Relaxed structures: Hg0.4375Cd0.125Mg0.4375S/Si0.09375Ge0.90625 on Ge(110)

Each layer is strained to the substrate's lattice, and an alloy is one quasirandom cell.

Bulk Hg0.4375Cd0.125Mg0.4375S, strained in its (110) plane (2 Cd, 7 Hg, 7 Mg and 16 S atoms), relaxed in r2SCAN+rVV10:
32
Lattice="7.9903 0 0 0 11.3 0 0 0 8.3875" pbc="T T T"
Cd 4.004 0.013 1.055
Hg 7.985 0.004 1.071
S 5.9 4.224 1.133
S 2.045 4.308 1.062
Mg 3.997 5.729 1.073
Hg 7.936 5.772 1.129
S 5.976 9.736 1.104
S 2.017 9.758 1.106
S 7.961 1.462 3.144
Mg 5.992 2.852 3.142
S 4.091 1.362 3.192
Hg 2.072 2.897 3.161
S 3.983 7.02 3.153
Mg 2.012 8.451 3.16
Mg 5.951 8.454 3.163
S 7.977 7.12 3.28
S 5.978 4.27 5.13
Mg 3.994 0.025 5.214
Hg 7.963 0.002 5.231
S 1.995 4.336 5.248
Mg 3.999 5.679 5.207
Mg 7.963 5.654 5.231
S 5.892 9.824 5.175
S 2.071 9.857 5.151
S 4.01 1.301 7.281
S 7.979 1.393 7.346
Hg 2.038 2.908 7.35
Hg 5.965 2.973 7.318
S 4.039 6.877 7.323
S 7.985 6.968 7.273
Hg 2.053 8.483 7.289
Cd 5.983 8.489 7.308

A superlattice of the two layers (4 Cd, 58 Ge, 14 Hg, 14 Mg, 32 S and 6 Si atoms), relaxed in r2SCAN:
128
Lattice="7.9903 0 0 0 11.3 0 0 0 32.6662" pbc="T T T"
Hg 0.003 0.073 0.776
Hg 7.902 5.862 0.909
S 1.992 4.043 0.952
Cd 3.991 11.22 1.033
S 5.971 3.992 1.1
S 1.981 9.595 1.099
S 6.008 9.595 1.074
Mg 4.003 5.446 1.154
Hg 2.003 2.522 3.147
Mg 1.99 8.158 3.132
Mg 5.981 8.171 3.12
S 7.919 1.127 3.167
Mg 6.01 2.575 3.15
S 3.987 6.762 3.19
S 4.099 1.113 3.279
S 7.978 6.822 3.315
S 5.986 4.011 5.113
S 5.881 9.535 5.136
S 2.068 9.578 5.112
S 2.014 4.074 5.177
Mg 4.017 5.42 5.235
Mg 7.976 5.375 5.256
Mg 3.991 11.031 5.266
Hg 7.949 11.013 5.282
S 3.998 1.019 7.31
Hg 2.032 2.642 7.278
Hg 5.958 2.678 7.281
S 4.031 6.603 7.342
S 7.983 6.686 7.286
Hg 2.042 8.213 7.252
Cd 5.981 8.208 7.278
S 7.982 1.113 7.377
S 2.044 4.027 9.403
S 5.907 3.931 9.492
Mg 4.007 5.427 9.466
Hg 7.936 5.49 9.537
S 2.002 9.484 9.462
S 5.978 9.465 9.462
Cd 3.994 11.032 9.485
Hg 7.977 11.052 9.534
Hg 2.077 2.642 11.512
Mg 5.986 2.583 11.511
S 3.992 6.738 11.53
Mg 2.018 8.149 11.489
Mg 5.957 8.165 11.503
S 4.09 1.097 11.608
S 7.959 1.204 11.597
S 7.979 6.844 11.681
S 5.983 4.015 13.46
S 5.882 9.549 13.494
S 2.092 9.553 13.461
S 2.008 4.066 13.6
Mg 4.007 5.408 13.593
Mg 7.976 5.365 13.627
Hg 7.989 10.95 13.642
Mg 3.983 11.034 13.615
S 4 1.131 15.657
S 0.016 6.796 15.674
S 3.989 6.788 15.696
S 0 1.177 15.8
Hg 5.939 2.967 15.83
Cd 5.999 8.42 15.766
Hg 2.062 2.913 15.922
Hg 2.005 8.624 15.895
Ge 4.038 0.14 17.75
Ge 6.059 10.069 17.727
Si 7.967 0.21 17.755
Ge 6 4.438 17.834
Ge 4.003 5.82 17.79
Ge 7.989 5.828 17.766
Ge 1.956 10.169 17.845
Ge 1.996 4.456 17.865
Si 0.001 1.641 19.674
Ge 4.002 1.676 19.681
Ge 7.987 7.345 19.709
Ge 4.008 7.359 19.711
Ge 1.964 3.034 19.822
Ge 6.034 3.039 19.811
Ge 1.997 8.741 19.802
Ge 6.003 8.774 19.781
Ge 0.008 0.278 21.682
Ge 3.993 0.26 21.697
Ge 0.011 5.891 21.698
Ge 3.992 5.889 21.699
Ge 1.994 4.454 21.809
Ge 6.003 4.484 21.776
Ge 1.996 10.15 21.781
Ge 6.001 10.162 21.778
Ge 0.031 1.672 23.722
Ge 3.967 1.691 23.696
Ge 0.002 7.319 23.689
Ge 3.997 7.319 23.707
Si 1.995 3.073 23.769
Ge 5.998 3.072 23.767
Ge 1.993 8.737 23.771
Ge 6.001 8.738 23.759
Si 0.004 0.28 25.698
Ge 3.993 0.252 25.682
Ge 1.991 4.465 25.725
Ge 0.004 5.899 25.677
Ge 3.99 5.889 25.699
Ge 6.028 10.175 25.745
Ge 5.999 4.487 25.757
Ge 1.964 10.172 25.759
Si 0.002 1.636 27.63
Ge 3.992 1.669 27.664
Ge 1.963 3.04 27.728
Ge 6.026 3.038 27.741
Ge 0.003 7.307 27.672
Ge 3.991 7.323 27.675
Ge 1.992 8.732 27.749
Ge 5.997 8.735 27.744
Ge 0.004 0.267 29.599
Ge 0.011 5.862 29.637
Ge 3.984 0.289 29.664
Ge 2.015 4.46 29.746
Ge 5.975 4.499 29.73
Ge 3.984 5.921 29.669
Ge 5.975 10.179 29.744
Ge 2.008 10.158 29.753
Ge 0.041 1.7 31.564
Ge 7.989 7.316 31.566
Ge 5.93 8.604 31.642
Ge 3.941 1.568 31.73
Si 2.036 3.012 31.685
Ge 5.945 2.968 31.665
Ge 2.065 8.593 31.67
Ge 4.005 7.11 31.797
